Relaxed structures: amorphous SiO2/HfO2 with an oxide layer of 50% Ag and 50% Ti

Each slab has the added oxide between SiO2 below and HfO2 above. Learned potentials melted, quenched and relaxed it. DFT then relaxed only its middle, for up to 12 steps.

A slab (Ag4Hf24O106Si24Ti4), relaxed in r2SCAN:
162
Lattice="10.5 0 0 0 10.5 0 0 0 29" pbc="T T F"
O 10.183 8.895 5.248
O 0.717 1.18 5.471
O 9.416 6.224 5.519
O 10.373 3.712 5.596
O 7.665 4.291 5.868
Si 0.645 10.102 5.943
O 4.187 0.811 5.965
O 5.076 3.48 6.011
Si 9.2 7.764 6.014
O 2.51 2.918 6.147
O 7.568 8.087 6.067
O 2.205 9.547 6.098
Si 9.216 4.729 6.172
Si 0.905 2.618 6.273
O 4.89 8.663 6.421
Si 3.995 2.358 6.54
Si 6.223 4.49 6.616
O 5.842 6.102 6.578
Si 3.746 9.859 6.639
Si 6.169 7.696 6.876
O 10.27 10.38 7.276
O 9.73 7.758 7.548
O 9.373 4.705 7.803
O 0.59 2.769 7.893
O 6.368 3.982 8.144
O 4.166 2.169 8.16
Si 9.988 9.17 8.29
O 3.679 10.112 8.259
O 6.127 0.39 8.441
O 6.428 7.874 8.5
Si 10.389 3.931 8.815
Si 4.596 0.791 8.922
O 0.977 9.071 8.91
O 8.571 9.499 8.967
Si 6.957 9.453 9.061
O 0.688 5.11 9.522
Si 6.28 4.576 9.697
O 5.917 6.129 9.958
O 9.861 3.037 10.082
O 7.759 4.278 10.292
O 2.054 6.94 10.423
Si 1.255 8.38 10.373
O 4.56 0.935 10.507
O 6.731 8.961 10.596
O 5.309 3.769 10.716
O 2.837 4.339 10.686
Si 1.643 5.416 10.787
O 7.985 1.356 10.877
Si 8.483 2.942 10.896
Si 6.019 7.492 10.886
O 2.285 9.471 10.994
O 4.543 8.04 11.182
O 10.377 8.197 11.168
Ag 9.018 6.46 11.307
Si 4.045 4.026 11.711
Si 3.462 8.974 11.959
Si 4.643 1.154 12.118
O 6.861 6.865 12.149
O 0.976 5.185 12.266
Si 7.706 1.402 12.532
O 3.895 2.574 12.467
O 8.172 3.009 12.519
O 6.13 1.198 12.746
O 4.076 5.332 12.703
O 3.987 10.303 12.726
O 2.797 7.86 12.92
Ag 0.09 7.983 13.327
O 0.106 2.951 13.536
O 8.612 0.577 13.603
Si 3.735 6.69 13.579
Si 0.755 4.429 13.757
Si 6.674 7.025 13.793
O 5.117 7.402 13.968
O 7.525 8.303 14.22
O 10.27 5.469 14.526
O 6.974 5.623 14.517
O 2.091 4.152 14.654
Ti 9.847 1.88 14.842
O 2.873 6.536 14.887
Ti 8.583 9.574 15.111
O 5.001 3.461 15.283
O 8.296 2.635 15.397
O 9.813 8.133 15.36
O 10.112 0.154 15.68
Hf 6.819 4.002 15.692
O 0.937 2.112 15.928
Hf 3.166 2.8 15.882
O 3.984 1.043 16.12
Ti 9.689 6.465 16.085
Ti 2.399 5.866 16.449
O 7.654 9.96 16.532
O 8.473 5.05 16.613
Ag 0.1 3.869 17.02
O 0.697 6.099 16.983
O 3.264 4.391 17.202
Hf 0.732 0.609 17.491
O 3.271 6.904 17.578
O 6.161 4.307 17.737
O 9.058 7.151 17.841
O 2.475 2.041 17.925
O 2.293 9.975 17.864
Hf 4.059 0.499 18.032
O 9.474 1.806 18.022
O 6.177 1.458 18.093
O 6.157 6.836 18.081
Hf 7.975 0.349 18.351
Hf 4.535 5.629 18.443
Hf 7.759 5.666 18.407
O 9.958 9.84 18.485
O 4.988 9.416 18.716
O 0.773 4.058 19.344
Ag 2.236 8.364 19.392
Hf 6.085 2.812 19.542
O 7.963 4.037 19.569
Hf 9.586 8.114 19.569
O 7.707 9.332 19.585
Hf 9.693 2.885 19.721
Hf 2.462 3.007 19.684
O 4.306 4.038 19.678
Hf 6.049 8.147 19.666
O 4.253 1.541 19.945
O 0.849 1.591 20.082
O 7.82 1.57 20.101
O 4.503 6.767 20.092
O 7.867 6.826 20.111
O 0.59 6.992 20.085
O 2.549 2.766 21.743
O 6.048 2.764 21.743
O 9.554 2.768 21.744
O 2.547 8.016 21.741
O 6.051 8.013 21.739
O 9.559 8.018 21.742
O 2.55 0.239 21.942
O 6.048 0.236 21.936
O 9.551 0.239 21.941
O 2.545 5.489 21.939
O 6.047 5.486 21.936
O 9.549 5.489 21.936
Hf 0.8 1.354 22.229
Hf 4.298 1.352 22.228
Hf 7.798 1.351 22.228
Hf 0.797 6.606 22.225
Hf 4.296 6.601 22.221
Hf 7.797 6.601 22.224
Hf 2.545 4.016 23.328
Hf 6.045 4.015 23.328
Hf 9.548 4.018 23.328
Hf 2.549 9.265 23.328
Hf 6.048 9.262 23.326
Hf 9.551 9.267 23.33
O 0.798 2.724 23.701
O 4.296 2.719 23.701
O 7.794 2.72 23.699
O 4.297 5.16 23.749
O 0.798 7.972 23.702
O 4.3 7.967 23.695
O 7.799 7.969 23.695
O 0.794 5.166 23.755
O 7.796 5.162 23.75
O 0.8 10.415 23.758
O 4.3 10.409 23.753
O 7.797 10.411 23.754

A slab (Ag4Hf24O106Si24Ti4), relaxed in r2SCAN:
162
Lattice="10.5 0 0 0 10.5 0 0 0 29" pbc="T T F"
O 1.71 0.561 5.462
O 2.025 3.406 5.59
O 9.518 6.581 5.842
O 8.828 3.955 5.901
O 2.77 6.049 5.852
O 10.242 9.147 5.936
O 4.935 7.755 5.965
O 2.35 8.626 5.97
Si 1.447 2 6.183
O 10.325 1.927 6.306
Si 1.227 9.735 6.305
O 7.623 1.511 6.41
Si 3.375 7.465 6.42
O 7.717 8.217 6.516
Si 2.111 4.739 6.566
Si 9.323 7.994 6.624
Si 8.882 2.516 6.678
Si 9.522 5.212 6.684
Si 6.15 8.318 6.936
O 5.924 9.937 7.029
O 0.576 4.932 7.064
Si 6.875 0.625 7.577
O 2.175 1.933 7.64
O 3.033 4.495 7.861
O 1.116 10.161 7.895
O 3.365 7.484 8.046
O 8.635 5.38 8.052
O 9.944 7.774 8.13
O 8.842 2.826 8.275
O 5.944 7.46 8.316
O 8.086 10.448 8.422
O 5.98 1.523 8.569
Si 1.67 0.915 8.793
Si 8.258 4.146 9.027
Si 4.543 7.228 9.135
O 6.67 3.954 9.25
Si 3.265 4.478 9.44
Si 5.724 2.733 9.628
O 2.837 0.196 9.735
O 4.189 3.179 9.73
Si 9.668 8.033 9.69
O 0.786 1.838 9.807
O 4.139 5.819 9.839
O 8.041 8.204 9.895
Si 8.281 9.822 9.879
O 9.61 3.997 10.112
O 4.509 8.507 10.119
O 9.896 9.66 10.095
O 1.836 4.289 10.171
Si 0.525 3.335 10.479
Si 3.625 9.698 10.721
O 7.7 5.424 10.842
O 10.435 7.167 10.779
O 7.397 10.495 11.021
O 6.108 2.228 11.131
O 4.699 0.052 11.623
Si 6.163 0.749 11.72
O 2.603 8.92 11.736
O 0.523 3.182 12.123
Si 7.844 5.41 12.381
Si 10.352 7.284 12.414
O 4.021 6.708 12.708
O 1.375 6.85 12.838
O 9.145 6.325 12.923
Si 2.747 7.708 12.858
O 10.158 8.759 13.08
O 8.281 3.959 13.161
Ag 1.634 0.088 13.315
O 6.537 0.679 13.305
O 6.483 5.794 13.272
Ag 8.444 9.966 13.435
Ti 10.049 3.635 13.598
Si 4.954 5.891 13.779
O 4.267 4.408 14.049
O 3.438 1.571 14.104
O 3.002 8.551 14.222
Ti 5.021 0.763 14.472
O 10.013 2.054 14.636
O 0.198 4.787 14.766
Ag 7.319 3.562 15.141
Ti 3.745 3.119 15.209
O 4.882 6.62 15.242
Ag 0.032 8.574 15.276
O 5.391 2.222 15.484
O 1.4 0.367 15.632
Si 0.654 1.788 15.743
O 1.923 6.628 15.671
O 5.066 10.028 15.72
O 1.766 3.001 15.788
Ti 3.348 7.646 15.839
Hf 1.127 4.999 16.578
O 3.896 3.977 16.905
O 3.018 9.001 17.141
O 9.954 3.973 17.19
O 0.012 1.501 17.291
O 6.992 4.145 17.304
O 10.337 6.492 17.402
O 7.166 9.425 17.411
O 10.431 9.369 17.395
O 3.519 1.214 17.534
O 7.127 1.392 17.501
O 3.695 6.624 17.511
O 6.992 6.656 17.489
Hf 5.439 0.188 17.61
Hf 1.776 0.047 17.721
Hf 5.293 5.434 17.704
Hf 8.768 0.039 17.91
Hf 8.625 5.389 17.868
O 1.712 3.939 18.468
Hf 3.447 2.808 18.81
Hf 6.948 2.814 18.95
Hf 10.468 2.895 18.925
Hf 6.96 8.069 18.95
O 5.135 9.187 18.918
Hf 0.05 7.922 18.951
Hf 3.378 7.95 18.986
O 5.17 3.985 19.123
O 1.674 1.511 19.345
O 8.676 3.999 19.334
O 8.769 9.188 19.333
O 1.706 9.25 19.256
O 5.298 1.473 19.359
O 8.843 1.452 19.382
O 1.713 6.743 19.435
O 5.288 6.68 19.431
O 8.734 6.704 19.424
O 3.485 2.619 21.068
O 6.985 2.626 21.073
O 10.479 2.622 21.062
O 3.493 7.867 21.063
O 7 7.874 21.067
O 10.484 7.868 21.058
O 3.492 0.091 21.255
O 6.99 0.095 21.262
O 10.486 0.095 21.252
O 3.49 5.34 21.264
O 6.989 5.346 21.27
O 10.489 5.34 21.259
Hf 1.738 1.207 21.541
Hf 8.738 1.214 21.547
Hf 1.739 6.453 21.545
Hf 8.742 6.461 21.549
Hf 5.24 1.21 21.553
Hf 5.24 6.458 21.552
Hf 3.491 9.121 22.646
Hf 10.49 9.122 22.642
Hf 3.486 3.869 22.655
Hf 6.987 3.876 22.659
Hf 10.485 3.87 22.651
Hf 6.995 9.123 22.651
O 1.73 2.573 23.016
O 5.233 2.576 23.029
O 8.738 2.58 23.025
O 1.739 7.825 23.011
O 5.245 7.826 23.022
O 8.75 7.83 23.024
O 1.737 5.016 23.079
O 5.234 5.019 23.084
O 8.739 5.024 23.08
O 1.741 10.267 23.066
O 5.24 10.267 23.076
O 8.743 10.273 23.073

A slab (Ag4Hf24O106Si24Ti4), relaxed in r2SCAN:
162
Lattice="10.5 0 0 0 10.5 0 0 0 29" pbc="T T F"
O 8.546 9.016 5.278
O 9.991 1.163 5.475
O 8.214 6.169 5.507
O 1.482 3.083 5.903
O 9.409 3.753 5.92
Si 7.879 7.685 6.041
Si 9.007 10.452 6.029
O 6.736 4.058 6.103
O 7.59 0.715 6.246
O 2.165 5.665 6.186
O 6.249 7.796 6.196
Si 10.462 2.546 6.264
Si 8.198 4.75 6.35
O 4.088 3.887 6.524
O 3.49 7.952 6.49
Si 2.477 4.132 6.671
O 5.176 10.099 6.712
Si 4.969 8.501 6.934
Si 2.273 7.023 7.085
O 0.841 7.789 7.134
Si 5.566 3.624 7.152
Si 6.334 0.602 7.264
O 9.816 9.944 7.354
O 5.664 2.043 7.464
O 8.616 7.689 7.479
O 10.492 2.224 7.846
Si 10.016 8.405 7.855
O 8.33 4.993 7.967
O 2.137 4.033 8.256
O 4.992 8.235 8.523
O 6.987 0.029 8.629
O 5.89 4.426 8.551
O 2.608 6.528 8.61
Si 7.31 4.896 9.231
O 1.213 0.681 9.388
Si 0.021 1.743 9.357
Si 2.052 5.206 9.363
O 10.309 8.143 9.396
O 9.1 1.118 9.73
O 0.47 5.352 9.742
O 2.771 9.213 9.753
Si 7.835 0.196 9.998
Si 4.241 8.544 9.97
O 8.474 4.01 10.052
O 0.263 2.899 10.482
Si 9.986 4.329 10.542
O 6.833 5.817 10.476
Si 1.773 10.213 10.536
O 3.024 4.964 10.617
O 8.356 9.283 10.584
Si 9.81 8.63 10.844
O 5.123 9.633 10.787
O 3.993 7.33 10.996
O 6.99 0.851 11.206
O 0.502 9.596 11.344
O 2.516 0.572 11.637
Si 3.667 5.941 11.763
Si 5.729 0.111 11.911
O 9.678 7.492 11.93
Si 6.644 5.25 12.049
O 9.891 4.932 12.05
O 6.947 3.706 12.328
O 4.797 1.353 12.365
O 5.081 5.487 12.402
Si 3.211 1.51 12.715
O 2.769 3.047 12.663
Si 9.292 6.239 12.848
Ag 8.828 2.739 12.983
O 2.604 5.903 13
O 7.674 6.153 12.952
O 6.125 9.771 13.237
O 0.265 3.281 13.992
Hf 2.043 4.277 13.998
Ag 6.214 2.708 14.086
O 2.946 0.972 14.21
O 9.996 6.356 14.286
O 8.107 0.215 14.729
Si 6.599 10.09 14.763
O 3.606 3.577 15.258
O 5.67 0.831 15.361
Ti 10.223 3.419 15.741
O 6.503 8.815 15.742
Hf 3.833 1.501 15.877
O 1.174 4.584 15.933
O 8.88 4.607 15.94
O 9.3 8.287 16.048
O 10.446 1.526 16.075
Ti 9.465 6.452 16.096
Hf 9.442 10.265 16.147
O 5.853 5.027 16.47
Ti 4.246 4.4 16.851
O 2.691 0.517 17.058
O 4.946 2.546 17.36
O 3.138 5.839 17.474
O 0.143 6.482 17.539
O 8.011 6.532 17.634
Hf 6.751 8.503 17.735
O 8.131 10.397 17.665
O 2.584 3.209 17.755
O 0.004 3.255 17.826
Ag 1.656 8.404 17.76
O 0.215 10.142 17.826
O 7.557 3.258 18.016
Hf 1.17 1.465 18.055
Hf 1.304 4.856 18.118
Ti 6.79 5.005 18.115
O 5.617 10.062 18.069
Hf 6.443 1.364 18.325
O 5.55 7.133 18.495
O 5.051 4.614 18.885
Ag 3.669 9.922 19.115
Hf 3.832 2.914 19.444
Hf 9.108 3.174 19.414
Hf 3.869 6.527 19.357
Hf 9.272 6.727 19.399
Hf 9.33 10.074 19.444
O 10.26 1.446 19.562
O 10.313 4.954 19.603
O 7.797 8.478 19.619
O 2.67 8.014 19.742
O 10.319 8.341 19.678
O 7.829 1.376 19.838
O 2.377 1.537 19.768
O 5.25 1.649 19.804
O 2.569 4.866 19.824
O 7.736 5.02 19.817
O 3.69 3.137 21.49
O 8.94 3.138 21.497
O 3.692 6.635 21.489
O 8.943 6.634 21.496
O 3.691 10.133 21.489
O 8.943 10.135 21.497
O 1.162 3.139 21.686
O 6.415 3.141 21.689
O 1.164 6.639 21.687
O 6.416 6.641 21.69
O 1.163 10.14 21.688
O 6.415 10.142 21.688
Hf 2.277 1.391 21.973
Hf 7.529 1.391 21.98
Hf 2.279 4.889 21.974
Hf 7.53 4.89 21.982
Hf 2.28 8.389 21.974
Hf 7.531 8.391 21.981
Hf 4.943 3.139 23.074
Hf 10.195 3.139 23.079
Hf 4.943 6.639 23.075
Hf 10.195 6.639 23.079
Hf 4.942 10.139 23.074
Hf 10.195 10.139 23.081
O 3.648 1.388 23.444
O 3.65 4.891 23.445
O 3.649 8.387 23.447
O 0.841 1.39 23.501
O 6.089 1.39 23.502
O 8.899 1.391 23.453
O 0.843 4.888 23.5
O 6.089 4.889 23.502
O 8.9 4.891 23.456
O 0.842 8.39 23.5
O 6.089 8.392 23.501
O 8.901 8.387 23.454

A slab (Ag4Hf24O106Si24Ti4), relaxed in r2SCAN:
162
Lattice="10.5 0 0 0 10.5 0 0 0 29" pbc="T T F"
O 1.194 2.421 5.274
O 9.444 0.815 5.633
O 3.773 2.955 5.699
O 1.853 4.984 5.657
O 1.628 7.661 5.752
O 5.391 8.342 5.908
O 7.312 9.922 5.933
O 5.031 0.62 6.048
Si 2.246 3.444 5.992
O 3.962 6.274 5.978
Si 0.433 1.247 6.096
O 1.341 10.381 6.053
O 9.752 8.802 6.222
Si 2.404 6.354 6.347
O 6.418 5.698 6.479
Si 0.856 8.887 6.49
Si 5.823 9.786 6.521
Si 8.786 10.09 6.485
Si 4.861 2.137 6.606
O 6.269 3.005 6.618
Si 5.295 6.881 6.622
Si 6.443 4.4 7.471
O 0.125 1.775 7.599
O 2.088 3.343 7.591
O 2.34 6.485 7.976
O 1.108 8.76 8.088
O 8.699 10.322 8.101
O 4.353 1.982 8.157
O 5.27 7.155 8.223
O 5.719 9.681 8.15
O 5.158 4.375 8.467
O 7.704 4.504 8.502
Si 0.986 2.712 8.579
Si 1.553 7.498 8.989
Si 5.941 8.342 9.079
O 0.121 3.906 9.226
Si 4.612 3.091 9.321
O 7.524 8.398 9.45
Si 8.387 9.811 9.599
O 0.41 6.612 9.697
O 1.57 2.096 9.988
O 2.606 7.947 10.089
O 3.439 3.78 10.181
Si 7.762 4.529 10.159
Si 0.098 5.131 10.264
O 7.452 0.436 10.352
O 5.488 2.267 10.415
O 9.729 9.569 10.444
O 5.131 8.558 10.455
O 6.477 5.375 10.674
O 7.856 3.032 10.807
O 9.072 5.268 10.753
Si 2.161 3.27 11.011
Si 6.878 1.76 11.072
Si 3.794 7.997 11.19
O 1.198 4.562 11.329
Ag 1.193 9.716 11.496
O 4.232 6.504 11.697
Si 5.668 5.809 12.01
O 3.16 8.979 12.285
Ag 9.016 9.157 12.341
O 2.557 2.613 12.406
O 6.706 1.398 12.671
O 5.455 4.428 12.83
O 6.574 6.859 12.854
Ag 4.329 10.033 13.616
Si 2.534 2.893 13.998
O 8.168 8.976 14.205
Si 6.747 1.423 14.309
Si 5.35 4.005 14.391
O 4.057 3.033 14.543
O 1.725 4.174 14.499
Ti 7.058 7.54 14.464
O 1.807 1.606 14.62
O 6.599 3.002 14.79
O 5.67 0.449 15.039
O 8.19 1.084 14.98
O 0.588 9.433 15.12
O 5.334 5.334 15.266
O 8.137 6.429 15.391
O 2.834 6.749 15.43
O 5.642 8.059 15.461
Ti 9.33 9.847 15.518
O 9.527 4.24 15.914
O 2.999 10.102 15.945
O 0.263 6.587 15.983
Hf 1.774 5.226 16.147
Ti 1.504 0.769 16.17
Hf 1.947 8.389 16.238
O 10.12 0.909 16.326
Si 9.335 5.813 16.28
Hf 8.787 2.485 16.524
Ti 4.683 6.598 16.528
Hf 4.99 9.902 16.8
O 8.858 8.902 16.892
O 3.479 5.268 17.308
O 3.858 8.174 17.297
O 1.921 1.824 17.547
O 6.16 6.355 17.704
O 8.909 5.971 17.848
O 1.154 9.158 17.837
O 7.322 2.361 17.906
O 6.406 9.175 17.942
O 9.927 2.577 18.12
O 1.051 5.198 18.121
O 4.714 0.836 18.151
Hf 7.728 7.759 18.286
Hf 1.039 2.006 19.349
Hf 2.846 5.303 19.276
Hf 5.607 2.087 19.389
O 4.515 3.899 19.365
O 9.498 7.803 19.485
O 9.841 0.584 19.614
Hf 8.558 2.287 19.647
Hf 5.874 5.489 19.59
Hf 10.264 5.79 19.603
Hf 0.308 9.337 19.607
O 4.267 6.59 19.69
Ag 4.462 8.954 19.704
O 1.549 6.934 20.01
O 1.836 0.278 20.063
O 7.043 0.831 20.059
O 1.898 3.678 20.095
O 6.972 3.69 20.079
O 9.59 3.97 20.106
O 7.081 7.082 20.062
O 0.455 2.05 21.707
O 5.705 2.049 21.709
O 0.454 5.552 21.706
O 5.704 5.551 21.707
O 5.704 9.049 21.706
O 0.454 9.052 21.706
O 2.983 2.043 21.903
O 8.232 2.044 21.904
O 2.982 5.541 21.903
O 8.233 5.542 21.905
O 2.982 9.043 21.903
O 8.232 9.043 21.902
Hf 1.869 0.293 22.192
Hf 7.119 0.292 22.191
Hf 1.87 3.793 22.191
Hf 7.12 3.794 22.192
Hf 1.87 7.293 22.189
Hf 7.12 7.293 22.191
Hf 4.455 2.042 23.293
Hf 9.706 2.043 23.293
Hf 4.455 5.542 23.292
Hf 9.706 5.543 23.291
Hf 4.456 9.041 23.291
Hf 9.706 9.043 23.292
O 0.501 0.298 23.665
O 3.31 0.292 23.717
O 5.751 0.294 23.663
O 8.56 0.293 23.716
O 0.501 3.798 23.661
O 3.309 3.791 23.718
O 5.75 3.797 23.664
O 8.56 3.793 23.72
O 0.501 7.298 23.662
O 3.31 7.291 23.715
O 5.751 7.297 23.664
O 8.561 7.293 23.717

A slab (Ag4Hf24O106Si24Ti4), relaxed in r2SCAN:
162
Lattice="10.5 0 0 0 10.5 0 0 0 29" pbc="T T F"
O 4.05 3.231 5.393
O 6.595 4.036 5.465
O 1.349 4.02 5.645
O 7.47 6.649 5.656
O 6.12 1.372 5.802
O 5.039 7.69 5.811
O 3.249 5.728 5.876
Si 5.555 2.891 5.978
O 6.96 9.418 6.013
Si 2.902 4.169 6.125
O 9.084 4.483 6.064
Si 7.578 5.099 6.23
Si 6.583 7.89 6.292
O 8.576 0.774 6.484
Si 0.034 3.964 6.63
Si 3.808 7.034 6.64
Si 7.029 0.372 6.739
O 2.605 8.134 6.749
O 0.008 2.388 7.018
O 0.534 10.145 6.982
Si 9.966 0.881 7.294
O 5.448 2.96 7.584
Si 1.488 8.949 7.635
O 2.979 3.756 7.717
O 0.316 5.029 7.821
O 6.995 5.216 7.765
O 6.71 7.757 7.917
O 4.504 6.445 8.014
O 0.514 7.755 8.191
O 6.599 0.377 8.363
Si 4.164 3.02 8.541
Si 6.077 6.374 8.483
O 2.411 9.719 8.721
O 9.461 0.794 8.824
Si 0.559 6.25 8.832
O 3.743 1.508 8.949
O 2.037 6.092 9.537
Si 2.603 0.562 9.666
O 1.188 1.381 9.883
O 4.589 3.868 9.896
O 9.885 6.193 9.939
Si 6.636 10.324 9.883
O 6.11 6.06 10.044
Si 10.146 1.042 10.273
O 5.384 9.407 10.342
O 7.885 9.378 10.284
O 7.152 3.763 10.655
Si 5.788 4.625 10.739
O 6.789 1.158 10.781
O 9.267 2.228 10.957
Si 2.446 6.708 10.987
O 3.029 0.183 11.141
O 3.791 7.529 11.075
Si 7.678 2.383 11.322
O 10.032 10.258 11.289
Si 10.194 6.791 11.401
O 1.127 7.574 11.41
Si 8.737 9.318 11.648
Si 4.952 8.539 11.665
O 9.077 7.767 11.909
O 2.422 5.463 12.086
Ag 3.391 3.38 12.298
O 5.391 4.93 12.283
O 10.314 5.535 12.43
O 6.1 7.624 12.383
Si 3.53 0.367 12.706
O 4.43 9.502 12.835
O 4.474 1.664 12.913
O 7.452 2.517 12.904
O 8.014 9.689 13.042
Si 1.238 5.375 13.238
Ag 8.246 4.803 13.364
Ti 5.654 6.298 13.579
O 2.338 0.457 13.754
O 1.298 4.015 14.024
O 1.371 6.626 14.268
O 4.149 7.032 14.275
Ag 0.811 9.738 14.263
Ti 7.853 2.139 14.67
O 9.469 2.82 14.668
Si 8.247 9.421 14.654
Ag 3.455 2.376 14.898
O 6.718 5.752 14.901
O 9.645 8.553 14.894
O 8.201 0.445 15.179
O 9.386 5.558 15.34
Ti 2.923 6.709 15.528
O 7.179 8.616 15.582
O 6.932 3.195 15.813
Hf 0.292 3.753 15.79
Ti 10.405 6.949 15.804
O 3.377 5.08 15.991
O 1.636 2.41 16.33
O 1.688 8.045 16.335
O 1.024 5.536 16.658
Hf 7.526 4.811 16.758
O 9.311 3.784 17.353
O 9.366 7.236 17.417
Hf 7.622 8.455 17.513
O 3.785 7.028 17.571
O 8.634 10.12 17.654
O 3.817 3.265 17.836
O 6.67 6.581 17.843
O 3.214 10.41 17.91
Hf 2.676 5.063 17.97
Hf 2.33 1.82 18.092
Hf 2.321 8.507 18.169
O 6.655 4.132 18.418
O 0.518 1.355 18.727
O 6.005 8.906 18.701
O 1.401 3.715 18.81
O 1.588 6.628 18.949
O 6.007 1.395 18.966
O 0.649 8.999 19.041
Hf 5.119 6.997 19.099
Hf 9.953 3.292 19.211
Hf 9.671 10.433 19.234
Hf 5.219 3.183 19.259
Hf 10.163 7 19.314
Hf 4.795 10.448 19.3
O 4.067 5.222 19.603
O 9.274 5.188 19.738
O 3.562 1.636 19.839
O 8.807 1.724 19.835
O 3.719 8.541 19.772
O 8.761 8.51 19.775
O 4.908 3.394 21.422
O 10.158 3.395 21.417
O 4.906 6.892 21.416
O 10.155 6.894 21.41
O 4.911 10.398 21.421
O 10.159 10.399 21.415
O 2.378 3.395 21.616
O 7.627 3.392 21.615
O 2.374 6.895 21.605
O 7.626 6.894 21.604
O 2.381 10.397 21.615
O 7.628 10.393 21.612
Hf 3.495 1.647 21.906
Hf 8.743 1.644 21.899
Hf 3.492 5.146 21.9
Hf 8.742 5.144 21.894
Hf 3.492 8.644 21.897
Hf 8.742 8.643 21.892
Hf 0.903 3.395 23.005
Hf 6.156 3.393 23.007
Hf 0.903 6.894 22.997
Hf 6.155 6.892 23
Hf 0.905 10.394 23.003
Hf 6.156 10.391 23.006
O 2.049 1.645 23.429
O 4.857 1.647 23.386
O 7.3 1.641 23.426
O 10.106 1.647 23.377
O 2.047 5.147 23.424
O 4.856 5.147 23.377
O 7.3 5.145 23.421
O 10.105 5.15 23.373
O 2.05 8.642 23.422
O 4.858 8.643 23.372
O 7.301 8.64 23.422
O 10.107 8.645 23.367

A slab (Ag4Hf24O106Si24Ti4), relaxed in r2SCAN:
162
Lattice="10.5 0 0 0 10.5 0 0 0 29" pbc="T T F"
O 5.556 5.339 5.488
O 2.915 6.08 5.514
O 3.831 10.454 5.527
O 4.749 7.971 5.608
O 6.627 9.704 5.631
O 1.243 9.675 5.762
O 7.293 3.114 6.04
Si 4.431 6.442 5.993
O 9.223 9.119 6.03
O 1.045 4.351 6.148
O 0.517 7.113 6.147
Si 5.069 9.499 6.067
Si 2.395 0.167 6.325
O 1.891 1.73 6.38
Si 1.555 5.878 6.404
O 9.864 2.401 6.451
Si 6.113 4.17 6.486
Si 0.204 8.68 6.538
Si 7.862 9.688 6.708
Si 0.844 2.901 6.885
Si 8.362 2.306 7.017
O 4.822 3.277 6.958
O 8.015 0.734 7.196
O 4.457 6.346 7.607
O 5.171 9.845 7.666
O 6.718 4.893 7.825
O 2.683 10.059 7.812
O 7.599 8.615 7.923
O 1.917 5.953 7.985
O 0.293 8.938 8.145
Si 4.509 2.993 8.538
O 8.348 3.036 8.488
O 0.941 3.118 8.498
Si 4.021 10.445 8.648
O 3.85 1.557 8.737
Si 3.371 5.82 8.67
Si 7.117 3.914 9.069
O 3.652 4.265 9.087
O 5.893 2.908 9.372
Si 7.592 8.324 9.488
Si 10.47 8.634 9.697
O 3.512 6.849 9.888
O 9.078 7.808 9.855
O 6.569 7.237 10.132
O 4.269 9.822 10.094
Si 0.956 3.3 10.158
O 7.33 9.748 10.2
O 7.356 4.755 10.409
O 10.36 10.091 10.388
O 0.587 4.912 10.536
O 0.989 7.634 10.46
O 10.256 2.282 10.701
O 2.261 2.911 10.964
Si 6.587 5.962 11.154
Si 10.097 0.842 11.398
Si 0.883 6.275 11.373
Si 3.79 6.743 11.46
O 5.041 5.715 11.635
Si 4.46 9.755 11.682
Si 7.494 10.05 11.78
O 8.542 0.771 11.957
O 2.388 6.223 12.109
O 4.228 8.185 12.108
O 5.923 10.254 12.242
O 3.322 0.164 12.358
O 7.404 6.175 12.523
O 8.201 8.788 12.521
O 0.63 0.564 12.634
O 10.299 6.528 12.562
Ag 2.424 3.812 12.88
Ti 8.699 7.195 13.185
Si 2.051 0.329 13.353
Ag 4.517 2.446 14.062
O 2.375 1.628 14.265
O 2.068 9.491 14.297
O 6.567 2.669 14.636
Ag 4.434 8.861 14.633
O 8.334 7.238 14.975
O 2.456 4.253 15.109
O 7.166 9.608 15.098
Hf 6.822 1.038 15.667
O 1.13 7.29 15.688
O 4.84 0.338 15.792
Si 7.264 8.179 15.818
O 5.761 7.514 15.93
Hf 1.759 2.417 16.02
Ag 6.108 4.239 16.034
Ti 1.497 9.14 16.043
Ti 1.66 5.582 16.141
O 0.871 0.428 16.189
O 0.351 3.992 16.319
O 8.672 1.036 16.397
O 2.878 9.171 17.246
O 3.101 5.924 17.251
O 7.979 8.242 17.332
O 3.166 2.029 17.367
O 6.16 1.637 17.568
Hf 4.506 0.405 17.723
O 5.859 5.6 17.712
O 0.25 9.028 17.749
Hf 9.912 0.62 17.807
Hf 4.69 7.211 17.754
O 0.723 2.236 17.9
O 0.68 5.769 17.886
O 5.477 9.116 17.984
Ti 10.104 3.948 18.095
O 8.745 5.328 18.159
Hf 9.691 7.247 18.25
O 8.87 2.645 18.562
O 8.339 0.087 19.052
O 3.141 0.315 19.339
Hf 7.151 1.931 19.298
Hf 2.17 2.15 19.321
Hf 7.061 5.6 19.279
Hf 2.155 5.658 19.317
O 3.165 7.457 19.304
Hf 1.884 9.145 19.257
Hf 7.058 9.051 19.264
O 3.085 3.918 19.417
O 0.625 0.335 19.716
O 6.327 3.77 19.744
O 0.537 3.982 19.73
O 5.814 7.242 19.667
O 8.365 7.411 19.672
O 5.872 0.346 19.792
O 0.602 7.418 19.776
O 1.788 2.09 21.404
O 7.038 2.091 21.402
O 1.789 5.591 21.406
O 7.039 5.592 21.404
O 1.792 9.085 21.409
O 7.04 9.088 21.405
O 4.511 2.099 21.598
O 9.761 2.09 21.596
O 4.51 5.601 21.6
O 9.762 5.594 21.6
O 4.511 9.096 21.599
O 9.763 9.09 21.599
Hf 0.377 0.341 21.887
Hf 5.626 0.346 21.886
Hf 0.376 3.842 21.887
Hf 5.626 3.849 21.886
Hf 0.38 7.342 21.891
Hf 5.629 7.348 21.888
Hf 3.041 2.097 22.988
Hf 8.289 2.09 22.987
Hf 3.041 5.597 22.992
Hf 8.291 5.591 22.989
Hf 3.044 9.095 22.993
Hf 8.292 9.09 22.989
O 1.745 0.347 23.361
O 4.187 0.348 23.411
O 6.994 0.345 23.361
O 9.436 0.341 23.411
O 1.745 3.847 23.362
O 4.187 3.848 23.412
O 6.995 3.845 23.36
O 9.436 3.839 23.41
O 1.75 7.341 23.367
O 4.193 7.349 23.419
O 6.999 7.342 23.362
O 9.441 7.342 23.417
